Relaxed structures from a DFT study of Si on Ga's site at the As core of the 90° Shockley partial in GaAs (F-43m)

They can include metastable forms and reference structures, such as a clean host or a free molecule. Learned potentials proposed many of the starting structures, and made any amorphous part.

The defect in the dipole's cell (As288Ga287Si, charge +1), relaxed in r2SCAN:
576
Lattice="19.6274 -19.6999 0.0151 21.968 19.6999 -0.0305 0 0 16.0337" pbc="T T T"
Ga 22.728 -15.997 0.01
As 15.686 -13.523 0.011
As 22.626 -13.54 0.007
Ga 18.011 -12.703 0.011
As 10.981 -10.255 0.02
As 17.973 -10.246 0.008
Ga 20.294 -9.432 0.006
As 20.325 -6.974 0.006
As 27.194 -6.996 0
Ga 22.642 -6.153 0.003
Ga 29.496 -6.218 0.019
Ga 8.596 -6.116 0.017
Ga 15.705 -6.139 0
As 29.54 -3.757 0.013
As 8.503 -3.661 0.016
As 22.762 -3.693 0.002
Ga 3.809 -2.866 0.013
Ga 18.191 -2.868 0.001
Ga 25.078 -2.867 -0.004
As 18.535 -0.423 0.001
Ga 1.104 0.417 0.019
As 35.467 2.845 0.013
As 21.141 2.873 -0.003
As 14.36 2.998 -0.009
Ga 16.641 3.749 0
Ga 23.468 3.711 -0.004
Ga 37.783 3.725 -0.011
As 30.611 6.08 0.019
As 16.71 6.185 0.005
As 23.58 6.165 -0.002
Ga 19.001 6.991 -0.002
Ga 25.907 6.98 0.003
Ga 32.941 6.957 -0.001
As 12.132 9.406 -0.013
As 19.021 9.439 0.002
As 25.946 9.438 -0.002
Ga 14.428 10.195 0.027
Ga 21.318 10.265 -0.007
Ga 28.272 10.259 0.01
As 21.278 12.721 -0.011
As 28.247 12.722 -0.007
Ga 16.683 13.464 -0.013
Ga 23.582 13.544 -0.014
As 23.471 15.999 -0.024
Ga 18.848 16.802 -0.025
As 3.444 -0.416 0.076
Ga 7.908 0.396 0.058
Ga 30.579 3.59 0.103
As 14.402 12.638 0.07
Ga 31.846 -3.057 0.185
Ga 13.89 0.616 0.269
As 32.398 -0.638 0.649
Ga 11.645 0.605 1.303
As 34.694 -0.596 1.731
Ga 12.18 -6.049 1.942
As 12.242 -3.568 1.852
Ga 24.32 0.43 1.942
As 10.971 2.928 1.895
Ga 8.705 7.006 1.945
As 16.99 -16.811 2.013
Ga 19.297 -15.981 2.016
As 19.174 -13.53 2.012
As 26.047 -13.509 1.988
Ga 14.48 -12.735 2.017
Ga 21.482 -12.714 2.009
As 14.469 -10.257 2.009
As 21.441 -10.26 2.007
As 28.305 -10.261 1.989
Ga 30.614 -9.515 2.001
Ga 9.818 -9.389 2.028
Ga 16.806 -9.429 2.015
Ga 23.743 -9.435 2.007
As 30.601 -7.084 2.008
As 16.842 -6.962 2.019
As 23.767 -6.983 2.006
As 9.829 -6.898 2.015
Ga 19.179 -6.151 2.012
Ga 26.07 -6.179 2.003
As 5.023 -3.671 2.025
As 19.307 -3.691 2.017
As 26.161 -3.72 2.001
Ga 35.095 -3.019 1.997
Ga 21.642 -2.857 2.004
Ga 28.461 -2.941 2.02
Ga 14.686 -2.809 1.979
As 28.777 -0.48 1.956
As 21.97 -0.409 1.988
Ga 17.502 0.411 2.033
Ga 39.264 0.436 1.962
As 4.239 2.87 1.999
As 17.717 2.869 2.005
As 24.634 2.876 1.99
Ga 34.171 3.592 2.013
Ga 20.018 3.7 2.005
Ga 27.002 3.678 2.006
Ga 6.495 3.75 1.96
Ga 13.213 3.816 1.969
As 27.087 6.142 2.001
As 34.106 6.084 1.997
As 13.27 6.236 2.001
As 20.126 6.155 2.003
Ga 29.438 6.932 2.036
Ga 15.573 6.98 2.01
Ga 22.432 6.989 2.003
As 15.58 9.417 2.026
As 22.47 9.447 2.001
As 29.466 9.422 2.009
Ga 17.867 10.241 2.006
Ga 24.784 10.273 2.001
As 17.828 12.693 2.004
As 24.759 12.733 1.995
Ga 20.114 13.525 1.993
Ga 27.079 13.568 2
As 20 15.98 1.98
Ga 22.282 16.817 1.977
As 21.949 19.274 1.98
Ga 32.881 -6.298 2.107
Ga 7.345 -2.793 2.063
As 15.213 -0.399 2.061
Ga 4.646 0.422 2.064
As 31.721 2.774 2.146
As 32.843 -3.853 2.227
As 7.029 -0.34 2.202
Ga 31.01 0.42 2.428
As 11.756 -0.362 3.633
Ga 11.193 -2.751 3.913
As 38.072 -0.427 3.907
Ga 27.643 0.407 3.917
Ga 35.699 0.432 3.886
Ga 9.86 3.797 3.923
As 9.847 6.229 3.942
As 20.443 -16.823 4.017
Ga 22.737 -15.995 4.021
As 15.682 -13.536 4.015
As 22.621 -13.545 4.014
Ga 18.007 -12.713 4.014
Ga 24.913 -12.725 4.007
As 10.983 -10.258 4.026
As 17.975 -10.256 4.013
As 24.866 -10.278 4.008
Ga 27.16 -9.483 3.998
Ga 13.308 -9.382 4.005
Ga 20.294 -9.44 4.011
As 20.329 -6.982 4.011
As 27.156 -7.048 4.006
As 13.326 -6.896 3.983
Ga 29.463 -6.34 4.013
Ga 22.641 -6.154 4.008
Ga 15.683 -6.107 4.021
Ga 8.674 -6.001 4.026
As 29.458 -3.923 4.003
As 36.227 -3.758 4.021
As 22.759 -3.698 4.005
As 15.78 -3.641 4.03
As 8.699 -3.494 4.03
Ga 3.783 -2.879 4.017
Ga 25.07 -2.876 4.002
Ga 18.163 -2.848 4.019
As 3.438 -0.424 4.015
As 25.347 -0.422 3.978
Ga 1.122 0.422 3.99
Ga 14.055 0.395 4.048
Ga 20.874 0.423 4.028
As 28.148 2.829 4.028
As 14.286 2.868 3.957
As 21.155 2.874 4.005
As 35.422 2.869 3.999
As 7.575 2.995 3.989
Ga 16.58 3.682 4.002
Ga 23.483 3.707 3.999
Ga 37.765 3.709 3.978
As 16.681 6.137 4.012
As 23.595 6.167 4.001
Ga 12.136 7.012 4.003
Ga 18.978 6.962 4.006
Ga 25.923 6.992 4.004
Ga 32.942 6.953 4.01
As 12.127 9.441 4.009
As 19.008 9.416 4.005
As 25.969 9.459 4.001
Ga 14.434 10.196 4.033
Ga 21.305 10.252 4.004
Ga 28.302 10.297 4.007
As 21.268 12.708 3.998
As 28.307 12.782 3.997
Ga 16.682 13.487 4.013
Ga 23.57 13.533 3.995
As 23.452 15.987 3.984
Ga 18.847 16.82 3.975
As 18.527 -0.405 4.077
Ga 30.564 3.615 4.138
As 30.599 6.097 4.072
As 14.416 12.631 4.071
Ga 31.663 -3.042 4.24
Ga 8.068 0.605 4.289
As 31.162 -0.636 4.749
Ga 10.308 0.595 5.327
As 28.865 -0.62 5.766
As 34.777 -0.476 5.923
Ga 39.25 0.425 5.927
As 10.941 2.919 5.905
As 16.964 -16.82 6.015
Ga 19.279 -15.993 6.019
As 19.165 -13.539 6.021
As 26.045 -13.507 6.025
Ga 14.514 -12.694 6.019
Ga 21.475 -12.723 6.02
As 21.433 -10.267 6.018
As 28.308 -10.263 6.002
As 14.488 -10.229 6.006
Ga 30.608 -9.489 6.03
Ga 9.818 -9.388 6.029
Ga 16.821 -9.42 6.015
Ga 23.735 -9.445 6.01
As 30.601 -7.057 6.039
As 16.857 -6.961 6.01
As 23.756 -6.994 6.014
As 9.829 -6.899 6.028
Ga 19.191 -6.15 6.014
Ga 26.059 -6.205 6.012
Ga 12.177 -6.049 6.007
As 26.128 -3.757 6.012
As 4.997 -3.702 6.014
As 19.319 -3.695 6.01
As 12.23 -3.564 6.005
Ga 28.424 -3.024 5.985
Ga 21.654 -2.863 6.012
Ga 35.077 -2.941 6.013
Ga 7.305 -2.813 6.013
As 21.994 -0.416 6.022
Ga 24.311 0.44 6.005
As 4.236 2.875 6.013
As 17.696 2.865 6.012
As 24.621 2.885 6.011
Ga 13.231 3.709 5.97
Ga 20.012 3.69 6.006
Ga 26.973 3.702 6.004
Ga 34.235 3.702 6.038
Ga 6.501 3.752 6.018
As 20.122 6.149 6.009
As 13.256 6.16 5.991
As 27.077 6.161 6.015
As 34.158 6.161 6.011
Ga 8.71 6.997 5.963
Ga 15.552 6.958 6.015
Ga 22.432 6.978 6.005
Ga 29.419 6.976 6.047
As 15.571 9.403 6.034
As 22.467 9.436 6.006
As 29.458 9.45 6.022
Ga 17.864 10.222 6.009
Ga 24.782 10.259 6.005
As 17.834 12.671 6.004
As 24.749 12.717 5.999
Ga 20.113 13.53 5.999
Ga 27.067 13.543 5.996
As 20 15.989 5.985
Ga 22.285 16.826 5.987
As 21.971 19.286 5.962
Ga 32.894 -6.293 6.088
Ga 14.642 -2.78 6.057
As 6.746 -0.404 6.095
Ga 4.465 0.412 6.054
Ga 17.327 0.419 6.073
As 32.866 -3.856 6.166
As 14.934 -0.331 6.198
As 31.911 2.828 6.15
Ga 32.552 0.449 6.443
As 10.197 -0.39 7.638
Ga 10.815 -2.776 7.913
As 25.52 -0.421 7.946
Ga 27.912 0.421 7.908
Ga 35.935 0.401 7.873
Ga 9.874 3.767 7.925
As 20.434 -16.825 8.026
Ga 22.727 -15.997 8.026
As 15.685 -13.525 8.026
As 22.626 -13.54 8.024
Ga 18.009 -12.705 8.027
Ga 24.908 -12.682 8.017
As 10.983 -10.246 8.037
As 17.973 -10.246 8.025
As 24.879 -10.238 8.017
Ga 13.318 -9.41 8.014
Ga 20.294 -9.432 8.023
Ga 27.182 -9.442 8.005
As 20.327 -6.974 8.024
As 27.199 -6.992 8.017
As 13.357 -6.94 7.99
Ga 22.644 -6.152 8.02
Ga 29.501 -6.206 8.034
Ga 8.596 -6.116 8.034
Ga 15.706 -6.137 8.017
As 36.227 -3.794 7.998
As 8.502 -3.66 8.034
As 15.834 -3.682 8.012
As 22.767 -3.691 8.02
As 29.559 -3.746 8.027
Ga 3.807 -2.867 8.03
Ga 18.193 -2.866 8.018
Ga 25.086 -2.863 8.012
As 18.538 -0.422 8.019
As 38.224 -0.434 7.963
Ga 1.098 0.416 8.04
Ga 20.858 0.424 8.004
As 35.45 2.834 8.016
As 7.63 2.876 7.999
As 21.142 2.873 8.014
As 28.187 2.859 7.986
As 14.36 2.998 8.007
Ga 23.47 3.711 8.012
Ga 37.764 3.72 8.002
Ga 16.641 3.75 8.016
As 30.605 6.109 8.046
As 9.841 6.201 7.962
As 16.71 6.186 8.02
As 23.581 6.165 8.016
Ga 12.138 6.975 7.992
Ga 19.001 6.994 8.014
Ga 25.909 6.979 8.019
Ga 32.94 6.969 8.013
As 12.131 9.408 8.004
As 19.019 9.442 8.018
As 25.946 9.438 8.016
Ga 14.426 10.201 8.04
Ga 21.317 10.267 8.01
Ga 28.273 10.258 8.028
As 21.276 12.722 8.006
As 28.247 12.722 8.011
Ga 16.685 13.463 8.004
Ga 23.58 13.545 8.004
As 23.467 16 7.994
Ga 18.848 16.801 7.993
As 3.44 -0.417 8.094
Ga 7.906 0.395 8.075
Ga 30.582 3.628 8.094
As 14.402 12.643 8.079
Ga 31.865 -3.02 8.224
Ga 13.889 0.616 8.285
As 32.432 -0.63 8.726
Ga 11.644 0.605 9.319
As 34.721 -0.618 9.741
As 12.242 -3.568 9.869
As 10.971 2.927 9.911
As 16.987 -16.812 10.024
Ga 19.295 -15.982 10.031
As 19.174 -13.531 10.028
As 26.047 -13.508 10.005
Ga 14.48 -12.735 10.03
Ga 21.481 -12.714 10.026
As 14.47 -10.256 10.025
As 21.442 -10.259 10.024
As 28.305 -10.261 10.005
Ga 30.613 -9.514 10.018
Ga 9.818 -9.388 10.047
Ga 16.807 -9.428 10.031
Ga 23.744 -9.434 10.024
As 30.603 -7.082 10.024
As 16.843 -6.962 10.036
As 23.77 -6.981 10.023
As 9.829 -6.897 10.034
Ga 19.18 -6.15 10.029
Ga 26.074 -6.176 10.018
Ga 12.18 -6.049 9.96
As 5.023 -3.671 10.042
As 19.309 -3.69 10.034
As 26.168 -3.717 10.018
Ga 35.107 -3.036 10.016
Ga 21.644 -2.856 10.019
Ga 28.47 -2.935 10.027
Ga 14.686 -2.809 9.996
As 28.806 -0.475 9.988
As 21.98 -0.408 10.005
Ga 17.501 0.412 10.048
Ga 24.335 0.428 9.955
Ga 39.259 0.435 9.992
As 4.239 2.87 10.015
As 17.717 2.87 10.021
As 24.637 2.875 10.007
Ga 34.169 3.596 10.016
Ga 20.017 3.701 10.021
Ga 27.004 3.675 10.013
Ga 6.495 3.75 9.977
Ga 13.213 3.816 9.985
As 27.088 6.14 10.019
As 34.106 6.087 10.008
As 13.27 6.235 10.017
As 20.126 6.156 10.019
Ga 8.705 7.006 9.962
Ga 15.574 6.98 10.025
Ga 22.432 6.99 10.019
As 15.58 9.416 10.038
As 22.469 9.448 10.017
As 29.466 9.426 10.035
Ga 17.867 10.241 10.024
Ga 24.784 10.273 10.018
As 17.827 12.693 10.023
As 24.759 12.733 10.011
Ga 20.113 13.525 10.012
Ga 27.078 13.568 10.018
As 19.998 15.98 10
Ga 22.281 16.818 9.998
As 21.945 19.274 10.006
Ga 32.887 -6.312 10.126
Ga 7.344 -2.793 10.08
As 15.212 -0.399 10.077
Ga 4.645 0.421 10.081
As 31.722 2.784 10.147
Ga 29.436 6.938 10.059
As 32.858 -3.875 10.244
As 7.028 -0.341 10.219
Ga 31.051 0.422 10.443
As 11.756 -0.363 11.65
Ga 11.193 -2.751 11.93
As 38.049 -0.426 11.941
Ga 27.654 0.405 11.938
Ga 35.667 0.435 11.86
Ga 9.859 3.796 11.94
As 20.444 -16.822 12.033
Ga 22.737 -15.994 12.037
As 15.681 -13.537 12.03
As 22.622 -13.544 12.031
Ga 18.007 -12.713 12.031
Ga 24.914 -12.723 12.024
As 10.983 -10.264 12.044
As 17.974 -10.257 12.03
As 24.868 -10.275 12.025
Ga 27.163 -9.48 12.015
Ga 13.307 -9.386 12.022
Ga 20.295 -9.439 12.028
As 20.329 -6.982 12.027
As 27.161 -7.042 12.023
As 13.325 -6.898 12
Ga 29.469 -6.333 12.029
Ga 22.641 -6.154 12.024
Ga 15.682 -6.108 12.038
Ga 8.674 -6.001 12.044
As 29.461 -3.907 12.022
As 36.229 -3.758 12.047
As 22.76 -3.698 12.021
As 15.78 -3.642 12.047
As 8.699 -3.494 12.047
Ga 3.783 -2.878 12.035
Ga 25.071 -2.876 12.017
Ga 18.162 -2.848 12.034
As 3.439 -0.424 12.034
As 25.356 -0.423 11.998
Ga 1.124 0.423 12.011
Ga 20.873 0.423 12.04
As 28.142 2.828 12.047
As 14.286 2.868 11.973
As 21.154 2.874 12.021
As 35.429 2.872 12
As 7.575 2.995 12.006
Ga 16.58 3.682 12.019
Ga 23.483 3.707 12.014
Ga 37.773 3.71 11.991
As 16.68 6.138 12.028
As 9.846 6.229 11.958
As 23.594 6.167 12.017
Ga 32.944 6.945 12.024
Ga 12.136 7.01 12.019
Ga 18.978 6.962 12.022
Ga 25.922 6.991 12.019
As 12.128 9.439 12.025
As 19.008 9.415 12.023
As 25.968 9.459 12.018
Ga 21.305 10.251 12.021
Ga 28.3 10.299 12.027
As 21.269 12.707 12.015
As 28.307 12.783 12.016
Ga 16.683 13.482 12.037
Ga 23.571 13.532 12.012
As 23.453 15.987 12.002
Ga 18.848 16.822 11.998
As 18.526 -0.405 12.092
Ga 14.055 0.394 12.064
Ga 30.554 3.594 12.13
As 30.604 6.083 12.1
Ga 14.438 10.182 12.051
As 14.422 12.614 12.087
Ga 31.684 -3.076 12.258
Ga 8.069 0.605 12.305
As 31.161 -0.639 12.817
Ga 10.309 0.595 13.344
As 28.856 -0.606 13.819
As 34.726 -0.446 13.94
Ga 39.247 0.429 13.942
As 10.941 2.919 13.922
As 16.968 -16.817 14.031
Ga 19.283 -15.991 14.036
As 19.166 -13.537 14.038
As 26.045 -13.507 14.042
Ga 14.511 -12.706 14.035
Ga 21.476 -12.722 14.037
As 21.434 -10.266 14.035
As 28.306 -10.266 14.019
As 14.483 -10.239 14.022
Ga 30.607 -9.495 14.046
Ga 9.818 -9.393 14.047
Ga 16.818 -9.425 14.032
Ga 23.736 -9.444 14.027
As 16.854 -6.965 14.027
As 23.756 -6.993 14.03
As 9.828 -6.903 14.045
Ga 19.188 -6.152 14.03
Ga 26.06 -6.204 14.028
Ga 12.176 -6.052 14.024
As 26.126 -3.754 14.029
As 4.998 -3.701 14.031
As 19.317 -3.697 14.026
As 12.229 -3.565 14.022
Ga 28.421 -3.02 14.006
Ga 35.059 -2.962 14.036
Ga 21.651 -2.864 14.027
Ga 7.306 -2.812 14.03
As 21.987 -0.416 14.036
Ga 24.301 0.442 14.015
As 4.235 2.875 14.029
As 17.696 2.865 14.028
As 24.618 2.885 14.027
Ga 13.231 3.708 13.987
Ga 20.011 3.689 14.022
Ga 26.969 3.706 14.023
Ga 6.501 3.752 14.035
As 20.121 6.148 14.026
As 34.15 6.138 14.028
As 13.256 6.159 14.007
As 27.075 6.162 14.032
Ga 8.709 6.995 13.979
Ga 15.553 6.954 14.034
Ga 22.43 6.978 14.022
As 22.467 9.436 14.023
As 29.459 9.444 14.039
Ga 17.865 10.219 14.028
Ga 24.781 10.258 14.021
As 17.836 12.669 14.026
As 24.75 12.716 14.015
Ga 20.115 13.529 14.017
Ga 27.066 13.545 14.013
As 20.003 15.989 14.004
Ga 22.287 16.827 14.005
As 21.968 19.287 13.98
As 30.598 -7.063 14.055
Ga 32.898 -6.329 14.104
Ga 14.642 -2.781 14.073
As 6.749 -0.403 14.111
Ga 4.469 0.413 14.071
Ga 17.326 0.419 14.089
Ga 34.274 3.678 14.056
Ga 29.418 6.968 14.067
As 15.572 9.398 14.054
As 32.864 -3.892 14.184
As 14.933 -0.332 14.214
As 31.949 2.747 14.179
Si 32.541 0.397 14.453
As 10.198 -0.389 15.654
Ga 10.815 -2.776 15.93
Ga 27.866 0.427 15.944
Ga 35.917 0.416 15.911
Ga 9.874 3.766 15.942
As 20.435 -16.824 16.043
Ga 24.908 -12.683 16.033
As 24.877 -10.239 16.033
Ga 13.316 -9.415 16.031
Ga 27.181 -9.446 16.023
As 13.355 -6.944 16.007
As 36.223 -3.785 16.019
As 15.832 -3.684 16.029
As 25.491 -0.422 15.96
As 38.207 -0.433 15.97
Ga 20.854 0.424 16.019
As 7.63 2.876 16.016
As 28.177 2.858 16.005
As 9.841 6.201 15.978
Ga 12.138 6.973 16.009
